Relaxed structures: amorphous Ta29Zr25Hf23Si23 oxide

A learned potential made each cell by melting and quenching, and DFT then relaxed it at 0 K.

A cell of the glass, with its volume free (Hf7O69Si7Ta10Zr8), relaxed in r2SCAN+rVV10:
101
Lattice="11.1131 0 0 0 11.1131 0 0 0 11.1131" pbc="T T T"
O 9.953 5.869 0.081
Zr 2.206 6.606 0.321
O 7.095 1.526 0.414
O 1.074 10.975 0.383
O 6.117 4.105 0.514
O 1.45 8.474 0.468
O 3.297 4.598 0.629
O 7.987 8.241 0.611
Ta 3.139 0.093 0.768
O 2.39 1.878 0.762
Zr 8.139 4.977 0.843
O 5.537 8.8 0.777
O 4.929 0.246 1.291
Zr 0.246 1.743 1.306
Ta 4.869 5.394 1.412
O 6.527 6.506 1.498
Si 6.481 0.615 1.595
O 10.383 8.178 1.626
O 10.197 0 1.73
O 0.995 5.883 1.709
O 3.666 7.041 1.719
Ta 0.469 9.693 1.726
O 10.566 3.594 1.757
O 7.454 10.485 1.881
O 2.531 9.983 2.226
Hf 6.815 8.556 2.354
Si 11.089 4.924 2.499
O 7.856 3.982 2.644
O 9.637 5.809 2.618
O 6.274 1.536 2.941
Si 9.926 7.374 2.999
O 1.01 1.795 3.124
O 5.013 4.934 3.216
O 8.592 8.204 3.375
Hf 3.455 8.537 3.446
O 0.137 9.891 3.589
Zr 9.095 10.476 3.709
O 9.001 1.365 3.808
Ta 7.587 2.569 3.762
O 5.401 7.718 3.765
O 0.67 4.59 3.933
O 2.97 6.464 4.024
O 11.016 7.293 4.159
O 7.048 10.045 4.185
O 4.429 10.014 4.466
O 2.043 8.554 4.821
Hf 1.012 2.66 4.873
Hf 4.705 6.116 4.857
Si 5.839 10.205 5.229
Hf 1.387 6.421 5.27
O 6.981 2.999 5.419
O 9.642 10.006 5.524
O 10.348 2.951 5.695
Zr 0.487 9.618 5.685
O 0.816 0.566 5.914
O 2.711 2.064 5.91
O 4.692 4.404 5.891
O 1.875 4.453 6.036
O 6.005 0.404 6.177
O 10.619 5.535 6.305
O 6.15 9.005 6.337
O 3.34 6.706 6.509
O 6.207 6.216 6.733
Si 9.956 4.073 6.757
O 8.762 7.474 6.792
O 0.342 7.745 6.77
O 8.434 4.474 6.946
Ta 3.287 3.605 6.983
Hf 6.501 4.132 6.997
Si 10.193 6.837 7.23
O 5.018 2.56 7.311
Ta 2.049 0.636 7.444
Ta 7.007 7.829 7.438
O 1.782 9.797 7.433
Si 5.343 0.977 7.552
O 3.92 0.236 7.731
O 10.597 3.723 8.204
O 2.358 2.493 8.35
Zr 3.788 6.73 8.459
O 3.544 4.701 8.602
O 5.461 7.904 8.726
O 10.096 6.366 8.776
O 6.305 1.061 8.861
O 6.602 3.893 8.943
O 1.053 0.429 8.998
O 7.765 8.398 9.145
O 2.334 7.591 9.388
Zr 1.381 9.574 9.579
O 10.616 9.041 9.802
Ta 10.538 4.407 9.967
O 1.291 5.118 10.127
Ta 6.176 2.561 10.179
O 4.371 2.398 10.308
Zr 2.483 3.342 10.289
O 7.561 6.179 10.299
O 3.285 10.319 10.321
Hf 9.347 7.662 10.382
O 0.422 2.835 10.586
O 8.87 3.659 10.6
O 4.722 6.434 10.568
Ta 6.297 7.628 10.596

A cell of the glass, with its volume free (Hf8O68Si8Ta8Zr8), relaxed in r2SCAN+rVV10:
100
Lattice="10.9602 0 0 0 10.9602 0 0 0 10.9602" pbc="T T T"
Zr 6.098 2.079 0.034
O 9.737 10.015 0.12
O 6.791 5.609 0.225
O 6.735 8.306 0.422
O 5.504 0.072 0.709
O 2.47 1.609 0.785
Si 8.938 0.206 0.91
O 8.884 6.824 1.025
O 5.272 3.636 1.061
Hf 0.494 6.639 1.136
O 9.066 4.067 1.509
O 2.431 6.679 1.585
O 5.025 6.5 1.741
Ta 7.037 6.936 1.761
O 7.776 10.439 1.803
O 9.746 1.205 1.908
O 4.087 8.896 1.978
Si 6.36 0.205 2.142
O 6.64 1.831 2.093
O 10.925 8.221 2.15
Si 3.718 7.323 2.337
Hf 2.399 1.821 2.727
O 1.869 3.714 2.676
O 0.025 5.597 2.904
O 7.24 5.251 2.992
Hf 5.862 3.644 3.054
O 7.235 8.014 3.288
O 4.177 2.421 3.355
Hf 9.116 4.607 3.392
O 5.531 10.777 3.425
Si 10.809 8.716 3.646
O 10.671 10.312 3.6
Si 1.112 4.653 3.726
Ta 10.006 1.043 3.812
O 0.804 1.616 3.853
O 3.746 7.445 3.925
O 4.718 4.921 4.009
O 8.594 2.813 4.147
O 8.208 0.012 4.32
Zr 4.214 9.382 4.297
O 3.164 0.43 4.378
O 1.26 8.487 4.428
O 9.54 8.241 4.51
O 10.927 3.873 4.598
O 2.13 5.379 4.714
O 6.102 2.545 4.827
Ta 7.726 8.901 5.048
Si 3.658 5.04 5.21
Ta 4.273 1.764 5.253
O 5.886 9.034 5.28
O 9.026 5.238 5.561
Zr 7.577 1.35 5.67
O 9.843 1.553 5.768
O 3.576 3.449 5.78
O 3.311 9.049 6.119
Ta 9.855 3.617 6.245
Ta 1.48 8.714 6.313
O 5.585 0.76 6.356
O 4.007 6.076 6.376
O 7.871 7.641 6.404
O 0.718 10.384 6.506
O 8.014 10.286 6.63
O 0.299 7.257 6.66
O 3.14 1.179 7.058
O 8.233 2.821 7.172
O 0.509 2.995 7.19
Hf 9.453 6.778 7.264
Zr 1.162 1.117 7.544
O 10.159 4.897 7.722
Si 8.661 10.015 8.102
Hf 3.645 6.575 8.237
Zr 4.767 0.631 8.264
O 2.093 8.346 8.325
O 9.777 8.816 8.289
O 9.339 0.53 8.418
O 2.012 5.597 8.48
O 6.543 1.334 8.859
O 4.817 5.157 8.924
Ta 8.403 2.093 9.039
Zr 0.728 4.279 9.07
O 4.582 9.887 9.083
O 0.981 -0.001 9.166
O 8.758 6.56 9.238
O 7.607 9.538 9.231
O 1.736 2.468 9.298
O 9.783 3.207 9.61
Ta 1.202 9.204 9.75
O 4.259 1.941 9.881
O 7.288 3.452 10.011
O 4.219 7.266 10.191
Hf 8.784 8.299 10.339
Si 2.847 2.564 10.494
O 0.043 7.859 10.478
Zr 8.715 4.878 10.707
O 10.925 5.212 10.724
O 8.139 1.189 10.824
O 2.972 4.147 10.79
Hf 4.741 5.321 10.854
Zr 4.741 9.114 10.915
O 2.572 9.368 10.896

A cell of the glass, with its volume free (Hf7O69Si7Ta10Zr8), relaxed in r2SCAN+rVV10:
101
Lattice="10.9403 0 0 0 10.9403 0 0 0 10.9403" pbc="T T T"
O 1.339 8.655 0.148
O 5.709 8.998 0.248
Hf 4.729 0.07 0.496
O 8.024 7.977 0.487
Zr 0.244 10.202 0.66
Ta 6.817 4.355 0.86
O 0.055 4.042 1.01
O 9.722 0.791 1.188
O 7.778 2.814 1.326
Ta 7.938 0.92 1.509
O 3.414 1.375 1.479
Ta 9.508 7.205 1.488
Zr 6.251 7.544 1.559
O 3.566 9.603 1.573
O 4.264 7.18 1.705
O 10.251 8.811 1.833
O 7.771 5.829 1.978
O 5.896 0.607 2.148
O 5.464 4.116 2.214
O 1.246 10.709 2.29
O 2.577 4.28 2.45
O 7.936 10.025 2.515
O 10.379 5.916 2.682
Ta 0.643 4.202 2.93
Ta 2.385 1.031 2.971
O 0.961 2.35 3.074
Ta 3.68 8.562 3.18
O 2.118 7.533 3.279
O 5.7 8.622 3.271
O 8.065 1.397 3.488
Ta 4.078 3.971 3.514
O 8.719 7.744 3.495
O 9.597 3.729 3.674
Si 8.846 9.369 3.731
O 3.871 10.647 3.798
Zr 6.18 10.64 3.906
Hf 8.735 5.701 4.101
O 10.263 10.044 4.112
O 3.443 2.305 4.254
Si 8.972 2.384 4.391
O 3.941 5.605 4.4
O 1.178 5.022 4.523
O 6.88 5.817 4.587
O 1.643 0.379 4.924
O 7.796 9.836 4.946
Si 0.044 0.177 5.107
O 5.809 1.321 5.144
O 10.153 1.551 5.096
O 3.608 8.335 5.146
Zr 2.112 6.752 5.192
O 5.352 3.749 5.367
O 7.924 3.02 5.463
Zr 3.775 0.503 5.803
O 9.656 5.752 5.804
O 0.817 8.119 5.815
Si 6.41 2.622 5.883
Zr 5.47 5.764 5.975
O 5.346 10.064 5.97
O 9.13 8.289 6.392
O 6.037 7.614 6.506
O 10.69 10.448 6.588
Si 10.623 8.724 6.736
O 10.681 3.606 6.838
O 3.589 6.5 6.769
Hf 7.327 9.114 6.851
Si 10.47 5.2 7.062
Hf 4.333 8.57 7.214
O 1.008 5.879 7.294
O 2.992 10.173 7.273
O 4.051 1.617 7.455
O 6.456 2.472 7.5
O 1.511 1.737 7.711
O 6.348 5.15 7.74
Si 0.236 2.627 8.027
O 8.263 10.401 8.147
O 10.86 8.853 8.331
O 9.567 5.418 8.437
O 5.866 9.427 8.414
O 9.955 1.649 8.475
O 3.797 4.172 8.514
Zr 2.638 5.833 8.607
Ta 5.055 2.842 8.746
O 7.762 7.765 8.687
Ta 10.126 10.662 8.692
Hf 2.739 0.505 8.818
O 3.635 7.646 8.937
Hf 7.554 5.885 9.059
O 0.615 3.714 9.238
O 0.853 0.139 9.755
O 4.275 1.506 9.912
Hf 7.338 9.395 9.911
O 3.466 10.066 10.079
O 6.04 3.473 10.268
O 9.42 9.969 10.302
Ta 10.398 4.753 10.372
O 8.516 4.571 10.527
O 2.263 6.141 10.455
O 6.947 0.32 10.839
O 6.319 6.016 10.775
O 10.422 6.562 10.891
Zr 3.135 8.062 10.914

A cell of the glass, with its volume free (Hf7O69Si7Ta10Zr8), relaxed in r2SCAN+rVV10:
101
Lattice="11.1783 0 0 0 11.1783 0 0 0 11.1783" pbc="T T T"
O 4.113 8.068 0.026
Hf 1.755 5.182 0.169
Zr 2.973 9.849 0.313
Ta 8.923 1.937 0.397
O 5.98 6.254 0.452
Si 7.23 7.331 0.455
O 1.212 8.961 0.492
Zr 11.057 10.658 0.462
Ta 5.973 1.003 0.644
O 0.494 3.591 0.651
O 9.054 11.07 0.991
O 0.382 6.302 1.076
O 7.331 2.129 1.401
O 9.994 8.731 1.385
O 3.031 5.589 1.722
O 7.434 8.018 1.891
O 9.997 2.139 1.991
O 4.766 1.534 2.084
O 6.453 10.847 2.116
Si 11.155 3.277 2.168
O 3.609 10.071 2.166
Zr 8.189 9.806 2.26
O 0.272 10.765 2.505
O 1.187 2.566 3.011
O 10.533 4.49 2.972
Ta 10.862 8.58 3.107
Ta 3.638 5.933 3.394
O 4.114 7.692 3.503
O 1.531 8.634 3.519
Ta 5.483 0.755 3.672
O 10.384 6.985 3.747
O 5.189 4.933 3.75
O 9.436 9.602 3.83
Hf 0.849 0.876 3.89
O 7.196 1.37 3.969
Ta 3.204 9.427 3.977
O 2.575 0.078 4.293
O 7.707 5.655 4.257
O 2.219 5.443 4.513
Zr 9.629 5.183 4.598
O 5.193 10.183 4.567
Si 6.281 5.376 4.908
O 5.041 1.885 5.146
O 8.948 3.341 5.344
O 10.937 1.281 5.521
O 0.187 4.084 5.732
Hf 7.219 2.276 5.828
Si 1.753 4.586 5.818
O 2.865 8.893 5.76
O 5.579 6.503 5.856
O 2.684 3.317 6.031
O 7.726 8.284 6.029
O 6.385 4.18 6.056
O 7.274 0.159 6.293
O 9.822 6.387 6.28
Zr 6.315 9.607 6.302
Ta 10.401 2.601 6.766
Si 8.776 7.424 6.943
O 3.371 0.402 6.988
Hf 4.086 2.219 6.981
O 1.683 5.704 7.023
O 8.623 2.193 7.436
O 4.772 9.023 7.512
Hf 2.725 9.854 7.473
O 6.023 1.909 7.658
Zr 5.795 5.633 7.733
O 9.671 8.542 7.677
O 0.757 9.925 7.839
O 7.795 6.47 7.901
O 4.343 4.208 8.019
O 0.388 2.11 8.143
O 10.067 4.347 8.139
O 9.475 11.076 8.243
Hf 7.65 0.661 8.381
Ta 0.405 5.549 8.428
Si 10.411 9.787 8.377
O 6.72 10.036 8.454
O 3.155 2.147 8.942
O 5.144 7.094 9.147
O 10.122 6.537 9.247
O 6.648 4.627 9.257
O 3.362 9.645 9.401
O 1.222 4.221 9.455
Hf 8.554 5.138 9.489
Ta 5.317 9.175 9.455
O 1.281 6.658 9.843
Ta 4.156 3.487 9.862
O 10.488 9.433 9.994
Zr 1.22 2.148 10.072
O 7.543 0.955 10.38
O 3.759 5.402 10.443
O 10.592 1.261 10.617
O 6.795 8.502 10.576
O 5.397 2.461 10.724
O 8.964 3.568 10.675
Si 4.718 6.671 10.705
O 5.141 10.71 10.782
Zr 10.783 7.508 10.956
O 1.766 0.351 11.062
O 2.79 3.238 11.147
O 8.557 6.55 11.087

A cell of the glass, with its volume free (Hf8O68Si8Ta8Zr8), relaxed in r2SCAN+rVV10:
100
Lattice="10.9682 0 0 0 10.9682 0 0 0 10.9682" pbc="T T T"
Si 10.463 1.646 0.027
O 9.359 5.626 0.215
O 10.335 3.246 0.273
O 6.35 5.795 0.421
O 1.584 9.793 0.394
O 4.534 9.277 0.609
O 0.642 7.42 0.708
O 7.119 3.235 1.008
O 2.224 3.822 1.04
O 6.935 8.11 1.035
O 5.905 0.871 1.11
Ta 1.404 5.639 1.107
O 2.682 1.118 1.179
O 10.459 1 1.501
Ta 3.406 7.934 1.522
Ta 6.411 9.991 1.525
Si 2.926 2.591 1.74
Hf 9.336 4.259 1.839
Si 6.105 2.282 1.859
O 4.539 2.928 1.919
O 8.187 10.374 1.853
O 0.096 5.051 2.316
Ta 6.531 6.406 2.262
O 2.554 6.317 2.36
O 8.397 5.923 2.614
O 4.877 7.454 2.592
O 2.5 8.959 2.785
Zr 9.937 10.72 2.94
O 10.387 8.785 3.021
O 5.79 4.973 3.129
O 5.728 9.966 3.259
O 6.376 2.281 3.447
O 2.565 2.5 3.362
O 9.063 3.133 3.438
O 7.18 7.72 3.701
Hf 9.178 7.506 3.869
Hf 4.597 3.585 4.101
O 0.811 0.095 4.212
O 8.673 0.28 4.382
O 3.385 4.92 4.717
Hf 2.015 9.203 4.721
Zr 5.73 8.637 4.799
Ta 2.145 1.368 4.894
O 10.085 6.116 4.913
Zr 7.926 2.607 4.954
O 1.666 7.03 5.043
O 3.187 10.832 5.062
O 3.803 8.327 5.256
O 9.13 8.783 5.464
O 3.849 2.248 5.58
O 5.969 3.74 5.604
O 5.565 6.564 5.622
Si 0.469 6.19 5.734
O 6.737 1.105 5.834
Hf 3.581 6.384 5.963
O 6.783 9.498 6.227
Ta 8.316 10.66 6.225
O 9.222 1.587 6.336
O 1.204 2.146 6.346
O 0.887 4.766 6.326
O 7.798 6.542 6.474
O 8.068 3.897 6.676
O 1.675 9.302 6.758
Ta 6.479 5.258 6.861
Zr 5.284 1.753 6.979
O 0.144 7.284 6.972
Si 1.015 3.453 7.32
Hf 9.093 7.709 7.338
O 4.504 5.28 7.484
Si 1.402 8.087 7.741
O 9.463 9.795 7.657
O 4.896 0.069 7.787
O 2.542 6.909 7.784
O 7.713 0.476 8.061
Zr 8.549 2.389 8.107
O 10.627 3.32 8.241
O 2.316 3.733 8.208
O 6.33 2.838 8.395
O 9.664 6.104 8.468
O 6.675 5.698 8.797
O 5.004 8.111 9.039
O 8.087 8.185 9.028
Hf 3.114 5.3 9.188
O 0.91 8.428 9.217
O 8.428 3.814 9.538
Hf 4.811 10.021 9.461
Zr 8.594 10.221 9.517
Ta 10.111 4.847 9.69
O 3.186 0.101 9.773
O 9.271 1.201 9.963
O 1.081 5.245 10.048
Zr 6.56 7.439 10.041
Zr 6.401 4.075 10.126
O 4.452 4.18 10.076
O 0.868 1.194 10.26
O 6.674 10.032 10.291
O 10.019 9.445 10.714
Si 0.483 8.733 10.761
Si 2.076 0.309 10.873
O 3.145 6.691 10.906

A cell of the glass, with its volume free (Hf7O69Si7Ta10Zr8), relaxed in r2SCAN+rVV10:
101
Lattice="10.9654 0 0 0 10.9654 0 0 0 10.9654" pbc="T T T"
Zr 8.018 3.766 0.095
Si 5.178 5.853 0.072
O 1.952 0.499 0.33
O 3.396 2.498 0.293
O 9.899 10.261 0.367
O 5.201 7.425 0.521
O 7.301 0.201 0.623
O 9.265 2.106 0.59
Si 6.022 1.198 0.745
O 6.72 5.597 0.718
O 4.019 5.06 0.819
O 7.809 8.152 0.883
O 6.513 2.722 1.019
Si 2.425 5.265 0.99
O 10.407 6.48 1.16
Si 6.636 7.223 1.337
O 1.246 8.859 1.25
O 1.512 4.03 1.559
O 4.814 0.687 1.759
Hf 8.391 9.859 1.762
O 9.181 4.112 1.858
Zr 2.403 1.779 1.955
O 2.052 6.366 2.128
O 0.328 1.523 2.159
Ta 9.662 2.285 2.477
Zr 0.092 5.362 2.671
O 3.932 3.085 2.829
O 6.337 9.791 2.846
O 6.324 7.107 2.914
O 2.786 10.71 2.936
O 8.656 0.661 3.019
Hf 1.868 8.315 2.971
O 3.999 8.519 3.295
O 9.138 8.748 3.258
Ta 4.738 10.535 3.398
O 10.788 3.52 3.726
O 4.11 6.025 3.815
Si 5.008 7.346 3.833
O 9.345 5.702 3.875
O 0.479 6.982 3.872
O 2.023 1.844 4.008
O 5.728 1.073 4.243
O 8.383 2.78 4.163
Ta 4.279 4.164 4.208
O 6.24 4.46 4.205
O 0.876 9.387 4.348
Ta 7.498 1.05 4.74
Zr 9.694 7.662 4.687
O 2.344 4.399 4.787
Ta 8.015 4.654 4.772
Hf 1.82 0.018 4.966
Ta 1.039 3.094 5.124
O 7.803 10.228 5.227
O 7.684 6.626 5.316
O 3.844 10.39 5.311
O 5.386 7.704 5.379
O 0.135 1.206 5.639
O 4.538 3.196 5.831
Si 6.471 6.959 6.344
O 2.294 2.143 6.425
O 7.319 1.527 6.548
O 8.337 4.116 6.492
O 9.858 6.207 6.643
O 9.656 8.823 6.596
O 0.208 3.567 6.775
O 1.381 7.473 6.896
O 5.916 5.572 6.978
O 1.844 10.654 6.998
Zr 7.675 9.686 7.139
Ta 3.608 3.054 7.449
Hf 3.751 9.985 7.444
O 7.011 7.883 7.524
O 5.778 10.368 7.521
Hf 0.629 1.398 7.642
Ta 10.621 7.545 7.668
O 3.085 4.796 7.815
O 3.787 8.054 7.929
Hf 9.74 4.322 7.999
O 4.219 1.221 8.058
O 5.511 3.324 8.287
Hf 6.365 1.308 8.37
Si 6.163 4.831 8.402
Zr 2.48 6.672 8.379
O 0.397 5.658 8.477
O 10.017 2.337 8.61
O 7.987 10.846 8.71
O 2.121 2.257 8.881
O 10.957 0.011 9.04
O 7.649 4.772 9.013
O 9.561 7.388 9.347
O 0.981 7.985 9.423
O 2.919 10.251 9.403
O 5.166 5.615 9.459
O 7.641 2.237 9.633
Zr 9.233 0.823 9.974
Ta 3.277 1.155 9.979
O 5.292 0.975 10.226
O 9.833 4.649 10.153
Ta 10.792 6.298 10.319
O 1.871 5.859 10.524
Zr 0.955 9.82 10.53
